Relaxed surfaces of Cu2MgSnSe4 (I-42m)

Miller indices refer to the conventional cell with roughly a = 5.8 Å, c = 11.5 Å. A slab's termination, or an adsorbate's site, needn't be the most stable one. Unless it was free, the lattice is the bulk crystal's, which may come from another functional.

A (001) slab (6 Cu, 3 Mg, 12 Se and 3 Sn atoms), relaxed in r2SCAN:
24
Lattice="5.7992 0 0 0 5.7992 0 0 0 31.4556" pbc="T T F"
Se 4.237 1.295 8.419
Cu 0 2.9 8.351
Se 1.562 4.504 8.419
Sn 0 0 10.016
Mg 2.9 2.9 9.986
Se 1.442 1.451 11.588
Se 4.357 4.348 11.588
Cu 2.9 0 12.865
Cu 0 2.9 12.876
Se 4.345 1.452 14.159
Se 1.454 4.347 14.159
Mg 0 0 15.728
Sn 2.9 2.9 15.728
Se 1.454 1.452 17.296
Se 4.345 4.347 17.296
Cu 2.9 0 18.591
Cu 0 2.9 18.58
Se 4.357 1.451 19.867
Se 1.442 4.348 19.867
Sn 0 0 21.44
Mg 2.9 2.9 21.47
Se 1.562 1.295 23.037
Se 4.237 4.504 23.037
Cu 0 2.9 23.105

A (001) slab (6 Cu, 3 Mg, 12 Se and 3 Sn atoms), relaxed in r2SCAN with the first 12 atoms held:
24
Lattice="5.7992 0 0 0 5.7992 0 0 0 30.1682" pbc="T T F"
Se 1.452 1.452 11.584
Se 4.347 4.347 11.584
Cu 2.9 0 12.872
Cu 0 2.9 12.872
Se 4.352 1.447 14.159
Se 1.447 4.352 14.159
Sn 0 0 15.728
Mg 2.9 2.9 15.728
Se 1.447 1.447 17.296
Se 4.352 4.352 17.296
Cu 2.9 0 18.584
Cu 0 2.9 18.584
Cu 2.9 0 7.505
Cu 0 2.9 7.505
Se 4.545 1.255 8.231
Se 1.255 4.545 8.231
Sn 2.9 2.9 9.887
Mg 0 0 10.12
Se 4.331 1.468 19.836
Se 1.468 4.331 19.836
Mg 0 0 21.459
Sn 2.9 2.9 21.503
Se 1.466 1.466 22.956
Se 4.334 4.334 22.956
